Relaxed structures from a DFT study of the aqueous equilibrium [PtCl(OH)3(H2O)2] ⇌ [PtCl(OH)4(H2O)]⁻ + H⁺

They can include metastable forms and fragments. Learned potentials proposed many of the starting structures.

A dissolved species (1 Cl, 7 H, 5 O and 1 Pt atoms, singlet), relaxed in B3LYP-D4 in a continuum of water:
14
pbc="F F F"
Pt 0.113 -0.244 -0.166
Cl -0.108 -2.299 -1.335
O -1.663 0.456 -1.072
O -1.074 -1.022 1.403
O 1.155 0.574 -1.611
O 1.747 -0.89 0.703
O 0.243 1.461 0.861
H -1.241 -0.332 2.074
H 2.024 -0.148 1.268
H 0.776 2.051 0.303
H 2.063 0.25 -1.49
H -1.585 0.51 -2.043
H -0.612 -1.737 1.88
H -1.838 1.369 -0.773

A dissolved species (1 Cl, 7 H, 5 O and 1 Pt atoms, singlet), relaxed in B3LYP-D4 in a continuum of water:
14
pbc="F F F"
Pt 0.098 0.23 0.013
Cl 0.484 2.104 1.417
O -0.593 1.326 -1.458
O -0.218 -1.394 -1.099
O -1.861 0.064 0.786
O 0.751 -1.054 1.559
O 1.924 0.35 -0.692
H -0.551 -1.054 -1.947
H 1.975 -0.373 -1.34
H 1.618 -1.442 1.334
H 0.193 1.695 -1.898
H -2.416 0.829 0.547
H 0.892 -0.57 2.395
H -2.297 -0.711 0.384

A dissolved species (1 Cl, 7 H, 5 O and 1 Pt atoms, singlet), relaxed in B3LYP-D4 in a continuum of water:
14
pbc="F F F"
Pt 0.129 -0.168 0.121
Cl 2.417 -0.321 0.717
O 0.64 -0.053 -1.923
O -1.788 -0.024 -0.419
O -0.439 -0.215 2
O 0.229 1.942 0.252
O 0.006 -2.117 -0.046
H 0.323 -0.533 2.512
H -2.301 -0.05 0.405
H 1.15 2.264 0.267
H -0.929 -2.274 -0.266
H -0.12 0.257 -2.45
H 0.847 -0.944 -2.266
H -0.164 2.238 1.095

A dissolved species with 12 outer waters (1 Cl, 31 H, 17 O and 1 Pt atoms, singlet), relaxed in B3LYP-D4 in a continuum of water:
50
pbc="F F F"
Pt 0.02 0.767 0.03
Cl -0.308 2.663 1.388
O -0.605 1.776 -1.57
O 0.322 -0.881 -1.099
O -1.926 0.156 0.387
O 0.586 -0.349 1.671
O 1.902 1.34 -0.272
H -0.107 -0.726 -1.961
H 2.393 0.555 -0.603
H 1.275 -1.055 1.469
H 0.143 2.327 -1.887
H -2.597 0.906 0.532
H 0.99 0.2 2.421
H -2.302 -0.41 -0.369
O -0.944 -3.102 -0.231
H -1.353 -2.846 0.627
H -0.447 -2.286 -0.512
O -1.402 -0.057 -3.331
H -1.319 0.167 -4.269
H -1.134 0.748 -2.81
O 3.288 2.303 1.821
H 2.785 1.953 1.034
H 4.185 1.949 1.728
O 1.244 -4.494 0.593
H 0.991 -5.083 1.319
H 0.395 -4.076 0.287
O 1.754 3.254 -2.142
H 2.193 2.96 -2.954
H 1.98 2.565 -1.462
O -2.675 3.469 -1.32
H -1.894 2.857 -1.417
H -3.157 3.399 -2.158
O -2.916 -1.379 -1.481
H -2.399 -2.176 -1.246
H -2.471 -1.012 -2.28
O -3.72 2.014 0.687
H -4.581 1.648 0.432
H -3.457 2.617 -0.06
O 1.766 0.961 3.601
H 1.163 1.599 4.011
H 2.382 1.509 3.044
O 3.004 -1.127 -1.206
H 3.091 -1.538 -0.322
H 2.022 -1.147 -1.337
O 2.448 -2.196 1.328
H 2.973 -2.304 2.135
H 2.053 -3.089 1.131
O -2.121 -2.079 2.116
H -2.061 -1.199 1.688
H -1.453 -2.052 2.818

A dissolved species (1 Cl, 6 H, 5 O and 1 Pt atoms, charge -1, singlet), relaxed in B3LYP-D4 in a continuum of water:
13
pbc="F F F"
Pt 0.249 0.036 -0.084
Cl 2.407 -0.929 -0.334
O -0.44 -1.737 0.846
O -0.423 -0.679 -1.849
O 0.758 0.736 1.744
O -1.551 0.863 0.194
O 0.865 1.678 -0.977
H -0.153 -1.745 1.778
H -1.415 -1.713 0.88
H -0.095 -0.063 -2.522
H 1.715 0.608 1.833
H -2.033 0.657 -0.625
H 0.115 2.289 -0.885

A dissolved species (1 Cl, 6 H, 5 O and 1 Pt atoms, charge -1, singlet), relaxed in B3LYP-D4 in a continuum of water:
13
pbc="F F F"
Pt 0.186 -0.057 0.009
Cl 2.051 1.411 -0.131
O -1.132 1.598 -0.085
O 1.372 -1.624 0.075
O 0.165 0.122 2.024
O 0.031 -0.255 -1.994
O -1.388 -1.276 0.195
H 0.76 -2.366 0.222
H 0.96 0.621 2.267
H -0.691 2.391 -0.442
H -1.623 -1.495 -0.722
H 0.705 -0.905 -2.244
H -1.398 1.836 0.823

A dissolved species (1 Cl, 6 H, 5 O and 1 Pt atoms, charge -1, singlet), relaxed in B3LYP-D4 in a continuum of water:
13
pbc="F F F"
Pt -0.04 -0.211 -0.077
Cl 1.514 -1.028 -1.672
O 0.701 1.752 -0.35
O -0.761 -2.016 0.233
O 1.256 -0.439 1.456
O -1.359 0.557 1.222
O -1.436 0.096 -1.506
H -0.994 0.365 2.1
H 1.561 1.849 0.102
H -1.019 -0.129 -2.352
H 1.945 -1.052 1.156
H -1.467 -2.105 -0.43
H 0.098 2.363 0.116

A dissolved species (1 Cl, 2 H, 3 O and 1 Pt atoms, charge -1, singlet), relaxed in B3LYP-D4 in a continuum of water:
7
pbc="F F F"
Pt -0.1 0.078 0.133
Cl 1.68 0.109 -1.4
O -0.492 -1.743 -0.647
O -0.895 -0.613 1.595
O 0.032 1.997 0.216
H -1.188 -2.112 -0.078
H 0.962 2.283 0.182

A dissolved species (1 Cl, 2 H, 3 O and 1 Pt atoms, charge -1, singlet), relaxed in B3LYP-D4 in a continuum of water:
7
pbc="F F F"
Pt -0.247 0.318 -0.132
Cl 1.267 -1.229 0.836
O -0.37 1.161 1.583
O -0.841 1.419 -1.426
O -0.46 -1.097 -1.556
H 0.511 1.243 1.993
H 0.139 -1.816 -1.299

A dissolved species (1 Cl, 6 H, 5 O and 1 Pt atoms, charge -1, singlet), relaxed in B3LYP-D4 in a continuum of water:
13
pbc="F F F"
Pt 0.081 -0.076 0.171
Cl 1.646 1.345 1.247
O -0.615 -0.675 1.914
O -1.187 -1.325 -0.745
O 1.438 -1.579 0.134
O 0.758 0.513 -1.744
O -1.339 1.354 0.072
H 2.225 -1.251 0.596
H -1.728 1.405 0.959
H 0.451 1.412 -1.963
H -0.061 -0.24 2.583
H -2.01 -0.813 -0.819
H 0.34 -0.071 -2.405

A dissolved species (1 Cl, 6 H, 5 O and 1 Pt atoms, charge -1, singlet), relaxed in B3LYP-D4 in a continuum of water:
13
pbc="F F F"
Pt 0.112 -0.069 -0.079
Cl 1.078 -0.379 2.065
O -1.074 -1.692 0.085
O -0.663 0.252 -1.898
O 1.178 1.632 -0.334
O -1.454 1.109 0.717
O 1.509 -1.173 -0.921
H -0.514 -2.449 -0.149
H -1.26 -0.502 -2.033
H 1.765 1.711 0.434
H -1.583 0.943 1.669
H -1.205 2.05 0.648
H 2.11 -1.433 -0.204

A dissolved species (1 Cl, 6 H, 5 O and 1 Pt atoms, charge -1, singlet), relaxed in B3LYP-D4 in a continuum of water:
13
pbc="F F F"
Pt -0.183 0.063 0.206
Cl 1.453 1.494 1.157
O -0.714 -0.637 1.966
O -1.566 -1.094 -0.669
O 1.132 -1.452 -0.017
O 0.309 0.809 -1.718
O -1.611 1.49 0.346
H 1.987 -1.136 0.313
H -1.251 2.19 0.913
H 0.732 0.103 -2.242
H -0.099 -1.372 2.127
H -1.164 -1.976 -0.723
H 0.975 1.519 -1.657

A dissolved species with 12 outer waters (1 Cl, 30 H, 17 O and 1 Pt atoms, charge -1, singlet), relaxed in B3LYP-D4 in a continuum of water:
49
pbc="F F F"
Pt 1.335 -0.295 -0.084
Cl 2.865 -0.716 -1.821
O 1.617 1.752 -0.382
O 1.101 -2.245 0.204
O 2.8 -0.314 1.321
O -0.031 0.106 1.36
O -0.191 -0.263 -1.411
H 0.38 -0.132 2.214
H 2.512 2.014 0.007
H 0.202 -0.199 -2.296
H 3.324 -1.125 1.175
H 0.664 -2.605 -0.584
H 0.922 2.266 0.128
O -4.429 -1.382 -1.96
H -4.349 -0.713 -1.232
H -4.444 -0.861 -2.778
O -2.227 -1.487 1.364
H -1.439 -0.882 1.361
H -2.146 -1.954 0.5
O -1.937 1.753 -1.116
H -1.285 1.004 -1.23
H -1.552 2.279 -0.386
O -3.973 0.337 0.13
H -3.293 0.905 -0.307
H -3.434 -0.29 0.668
O -1.899 -2.4 -1.267
H -2.762 -2.084 -1.617
H -1.279 -1.636 -1.382
O 3.957 1.996 0.771
H 3.693 1.094 1.116
H 3.967 2.581 1.544
O -1.37 3.114 -3.414
H -1.594 4.048 -3.289
H -1.647 2.668 -2.573
O -0.408 2.677 1.034
H -0.308 3.263 1.799
H -0.361 1.734 1.369
O 1.476 -0.943 3.643
H 2.073 -0.759 2.875
H 0.993 -1.758 3.385
O 1.378 2.597 -3.146
H 0.424 2.808 -3.253
H 1.458 2.281 -2.226
O -0.022 -3.089 2.523
H 0.403 -2.83 1.666
H -0.915 -2.708 2.424
O 3.589 -3.125 0.863
H 2.659 -2.946 0.577
H 3.502 -3.539 1.735

A dissolved species with 12 outer waters (1 Cl, 30 H, 17 O and 1 Pt atoms, charge -1, singlet), relaxed in B3LYP-D4 in a continuum of water:
49
pbc="F F F"
Pt 0.497 -0.087 -0.962
Cl 2.149 -0.506 -2.606
O 0.97 1.939 -1.016
O 0.028 -2.023 -0.911
O 1.845 -0.421 0.521
O -0.909 0.316 0.426
O -0.91 0.256 -2.38
H -0.562 0.031 1.298
H 1.71 2.124 -0.346
H -0.487 0.787 -3.087
H 2.282 -1.274 0.337
H -0.285 -2.259 -1.81
H 0.163 2.453 -0.717
O -1.323 -2.174 -3.42
H -0.777 -2.256 -4.216
H -1.235 -1.219 -3.145
O -0.99 -2.984 2.888
H -1.456 -2.983 2.01
H -0.461 -3.796 2.89
O -3.115 1.686 -1.897
H -3.438 1.983 -2.76
H -2.301 1.138 -2.093
O -2.157 -2.894 0.423
H -1.352 -2.559 -0.053
H -2.793 -2.155 0.326
O 1.277 1.028 4.697
H 0.969 0.353 4.035
H 2.044 0.625 5.132
O 2.895 2.026 0.728
H 2.698 1.056 0.793
H 2.584 2.417 1.581
O 0.546 1.647 -4.416
H 0.712 2.56 -4.134
H 1.306 1.145 -4.065
O 0.409 -0.619 2.758
H -0.009 -1.51 2.833
H 1.043 -0.657 1.99
O 2.255 -3.279 -0.058
H 1.413 -2.923 -0.447
H 2.813 -3.485 -0.823
O -3.475 -0.385 0.185
H -2.519 -0.126 0.287
H -3.748 0.122 -0.6
O -1.329 2.911 -0.051
H -2.003 2.791 -0.752
H -1.276 1.997 0.336
O 1.95 3.123 3.068
H 2.609 3.671 3.521
H 1.746 2.389 3.702
